Relaxed structures: amorphous Hf64Al18Zr18 oxide

A learned potential made each cell by melting and quenching, and DFT then relaxed it at 0 K.

A cell of the glass, with its volume free (Al6Hf22O65Zr6), relaxed in r2SCAN+rVV10:
99
Lattice="10.6158 0 0 0 10.6158 0 0 0 10.6158" pbc="T T T"
Hf 8.402 1.075 0.269
O 4.854 7.967 0.282
Hf 4.493 1.375 0.436
Zr 1.57 5.805 0.463
Hf 0.976 1.818 0.712
O 8.505 5.069 0.787
O 2.179 7.763 0.872
Hf 6.786 8.733 0.889
O 10.139 0.311 1.067
O 5.047 4.904 1.068
O 5.442 10.341 1.089
Zr 6.873 3.85 1.155
Hf 0.366 8.804 1.342
O 2.885 1.913 1.481
Hf 3.604 9.121 1.549
O 0.043 6.726 1.677
O 7.704 0.029 1.945
O 5.361 2.293 2.122
Al 9.083 6.102 2.087
O 1.795 10.054 2.066
O 8.242 2.488 2.237
O 2.614 5.177 2.231
O 7.846 7.39 2.154
O 0.589 1.783 2.752
O 9.6 9.084 2.814
Hf 4.351 4.023 2.877
Hf 9.465 0.556 3.121
O 6.44 4.428 3.122
O 3.586 7.822 3.149
O 6.009 8.953 3.053
O 4.057 10.522 3.108
Zr 6.084 0.583 3.26
Hf 2.286 0.938 3.575
O 9.235 5.218 3.57
Hf 2.418 6.335 3.917
Zr 7.826 8.449 3.949
O 3.502 2.534 4.107
Hf 8.038 3.454 4.106
O 0.719 7.435 4.45
O 7.845 10.43 4.39
O 3.78 4.967 4.562
O 6.393 2.27 4.707
Zr 4.378 8.892 4.744
O 9.098 1.888 4.791
O 1.146 4.862 4.805
O 10.358 10.287 4.806
O 2.377 9.89 4.886
O 5.29 0.044 5.244
Al 0.871 9.017 5.218
O 1.531 1.695 5.358
Hf 10.115 5.933 5.412
O 6.177 8.032 5.422
O 8.753 7.483 5.528
Hf 2.413 3.53 5.638
O 3.227 7.368 5.668
O 8.576 4.507 5.801
Al 9.148 0.41 5.911
Hf 5.264 1.664 6.358
O 3.408 2.141 7.012
O 0.75 6.448 7.028
O 0.782 9.289 6.97
O 8.116 9.987 6.964
Zr 1.75 0.621 7.074
Hf 7.263 7.959 7.115
O 10.273 1.058 7.155
Al 7.573 4.453 7.198
O 3.281 4.601 7.191
O 6.277 3.314 7.253
O 3.472 10.117 7.349
O 1.042 3.437 7.436
Hf 2.87 6.52 7.433
O 7.145 6.033 7.708
O 5.884 1.069 8.192
O 4.676 7.07 8.238
O 8.921 7.619 8.339
O 6.102 9.138 8.301
O 8.898 4.178 8.366
Al 7.284 10.555 8.435
Hf 10.102 2.524 8.483
Hf 0.271 7.999 8.469
O 2.344 7.976 8.749
O 8.336 1.406 8.819
Hf 2.598 3.492 8.827
Hf 4.099 9.073 8.847
Al 6.096 2.768 8.965
O 1.455 1.564 9.146
O 4.346 2.748 9.542
Hf 8.567 5.905 9.452
O 3.1 5.47 9.595
O 6.543 4.459 9.672
O 0.012 6.183 9.705
Hf 5.21 6.082 9.968
O 0.014 9.057 10.076
O 7.704 9.918 10.108
O 7.036 7.046 10.269
O 3.433 10.325 10.321
O 9.842 2.525 10.516
O 6.575 2.1 10.594
O 1.487 3.746 10.585

A cell of the glass, with its volume free (Al6Hf22O65Zr6), relaxed in r2SCAN+rVV10:
99
Lattice="10.5185 0 0 0 10.5185 0 0 0 10.5185" pbc="T T T"
Hf 6.455 5.809 0.03
Hf 1.841 0.98 0.266
Hf 9.91 5.931 0.326
O 1.334 4.812 0.625
O 3.743 1.739 0.718
Hf 4.313 8.326 0.709
O 5.492 10.155 0.816
O 6.652 3.947 1.032
O 8.53 10.116 1.069
O 2.751 6.976 1.196
Hf 4.757 3.267 1.423
O 9.533 4.186 1.438
O 1.063 10.107 1.517
O 8.235 1.986 1.558
O 7.72 6.441 1.642
O 5.192 6.547 1.564
O 1.212 2.214 1.777
Hf 9.947 0.965 2.01
Al 0.696 3.845 1.991
Zr 8.699 8.369 2.042
O 10.329 7.004 2.086
O 3.632 9.468 2.401
O 6.671 8.78 2.588
O 5.863 2.021 2.806
Zr 7.967 3.516 2.829
O 3.841 4.013 2.955
Hf 3.059 5.882 2.989
Hf 5.333 10.442 2.955
O 1.143 4.895 3.349
Hf 6.425 6.827 3.308
Hf 1.817 9.446 3.278
O 9.738 9.83 3.292
O 9.803 2.494 3.514
O 6.378 4.701 3.674
O 4.472 7.101 3.842
O 1.808 7.458 3.803
O 8.502 7.441 3.927
Hf 10.44 6.522 4.044
O 1.146 0.623 4.235
O 9.036 4.945 4.173
O 4.069 1.2 4.324
O 5.477 9.491 4.71
Hf 5.32 2.793 4.763
O 7.558 2.874 4.797
O 2.759 9.505 5.114
O 3.068 5.597 5.173
Hf 10.046 3.424 5.323
Al 7.388 4.833 5.291
Zr 10.01 10.321 5.302
O 6.853 6.512 5.413
O 10.294 8.245 5.361
Zr 3.381 7.634 5.508
Hf 2.617 1.155 5.754
O 8.028 9.796 5.776
O 1.358 2.889 5.934
O 3.759 3.129 6.101
O 0.576 5.356 6.091
Hf 8.267 7.821 6.06
Al 2.349 4.39 6.245
O 6.141 1.426 6.342
O 9.45 1.628 6.312
O 6.061 4.088 6.294
Hf 5.943 9.931 6.539
O 8.634 4.334 6.553
O 0.976 0.009 6.803
O 4.445 8.321 7.041
Hf 7.624 2.671 7.087
O 1.915 7.626 7.092
O 3.707 0.297 7.293
Al 0.557 6.551 7.422
O 6.902 8.231 7.433
O 9.536 7.416 7.645
Hf 4.859 4.187 7.945
O 2.875 4.965 7.938
Zr 2.496 9.337 8.105
Hf 10.373 0.939 8.414
Al 5.461 7.748 8.431
O 9.097 2.52 8.553
O 5.679 5.982 8.599
O 6.724 3.513 8.709
O 5.663 9.844 8.653
O 8.773 10.034 8.683
O 4.307 2.553 8.758
O 1.722 1.457 8.859
Al 9.74 8.554 8.991
O 0.722 9.427 9.11
O 0.702 6.297 9.204
O 3.692 7.588 9.384
Hf 4.706 0.869 9.524
O 6.767 1.297 9.89
O 8.336 5.132 9.899
Hf 2.634 5.802 9.918
O 3.205 9.981 10.03
Hf 7.241 9.841 10.092
Zr 8.106 2.962 10.232
O 6.209 7.928 10.158
O 9.096 7.841 10.44
O 10.251 1.28 10.471
O 4.313 4.679 10.452

A cell of the glass, with its volume free (Al6Hf21O63Zr6), relaxed in r2SCAN+rVV10:
96
Lattice="10.5346 0 0 0 10.5346 0 0 0 10.5346" pbc="T T T"
O 2.067 2.783 0.062
O 9.309 9.463 0.126
O 4.619 2.706 0.194
O 4.421 5.175 0.43
O 1.088 7.87 0.404
Al 0.005 0.249 0.594
O 6.788 5.947 0.711
O 3.965 7.862 0.651
O 4.164 10.488 0.692
O 1.8 5.152 0.819
Hf 8.414 2.41 0.866
O 9.483 6.584 0.981
O 6.339 8.671 1.073
Hf 2.423 9.172 1.162
Al 7.92 9.502 1.255
O 7.213 0.623 1.414
Zr 3.287 3.743 1.447
Hf 5.225 6.681 1.703
O 6.852 3.56 1.828
O 9.754 1.246 2.022
O 9.538 3.792 2.028
Hf 0.798 6.489 1.951
O 0.936 10.157 2.045
Zr 8.213 5.433 2.204
Zr 5.456 0.367 2.423
O 4.332 2.224 2.72
O 8.806 9.147 2.691
O 2.022 7.929 2.777
O 1.885 3.02 2.921
O 4.602 4.964 2.887
O 6.794 6.699 3.174
Hf 10.483 2.653 3.392
O 9.808 6.188 3.385
O 3.527 10.333 3.52
O 4.365 7.456 3.668
Zr 10.054 10.186 3.735
O 1.683 5.496 3.768
O 6.353 1.519 3.892
Hf 5.88 3.449 3.862
O 6.331 9.638 3.88
Hf 2.893 1.683 4.14
O 7.678 4.334 4.142
O 1.001 1.112 4.351
O 8.843 1.585 4.524
Hf 3.544 5.702 4.495
Hf 2.658 8.73 4.608
Al 0.172 5.528 4.737
Hf 6.174 7.818 4.728
Al 7.391 0.354 4.851
O 0.564 8.805 4.886
O 3.905 3.811 5.035
O 10.245 3.847 5.028
O 8.694 9.712 5.292
O 2.632 7.042 5.714
Hf 8.375 3.31 5.813
O 3.832 1.624 5.895
O 6.321 3.188 5.954
O 5.247 6.064 5.991
O 4.716 8.663 6.011
O 7.63 7.398 6.121
O 10.402 6.403 6.159
Hf 9.614 8.151 6.231
O 2.56 9.875 6.308
O 6.523 0.34 6.409
Hf 4.534 0.025 6.771
Zr 4.46 3.488 7.073
O 8.356 4.705 7.278
O 8.72 1.924 7.407
Hf 3.747 7.066 7.428
Hf 6.88 6.16 7.57
O 0.894 0.956 7.764
O 3.146 5.207 7.828
O 10.348 8.74 8.011
O 5.105 1.703 8.131
Hf 1.62 9.725 8.111
Hf 7.057 1.144 8.301
O 2.885 2.868 8.255
Al 10.203 1.939 8.397
O 5.805 4.553 8.373
O 0.095 3.623 8.508
O 5.47 7.44 8.55
O 2.512 7.935 8.579
O 3.81 10.155 8.642
Al 9.325 4.917 8.817
O 8.356 6.694 8.833
O 0.284 5.912 9.155
O 6.736 9.962 9.152
Hf 1.77 4.476 9.256
Zr 3.415 1.519 9.682
Hf 9.905 7.636 9.829
O 6.995 2.272 9.897
Hf 5.192 8.986 9.915
O 9.725 1.474 10.039
O 1.604 10.448 10.147
O 8.404 4.213 10.195
Hf 6.157 4.156 10.361
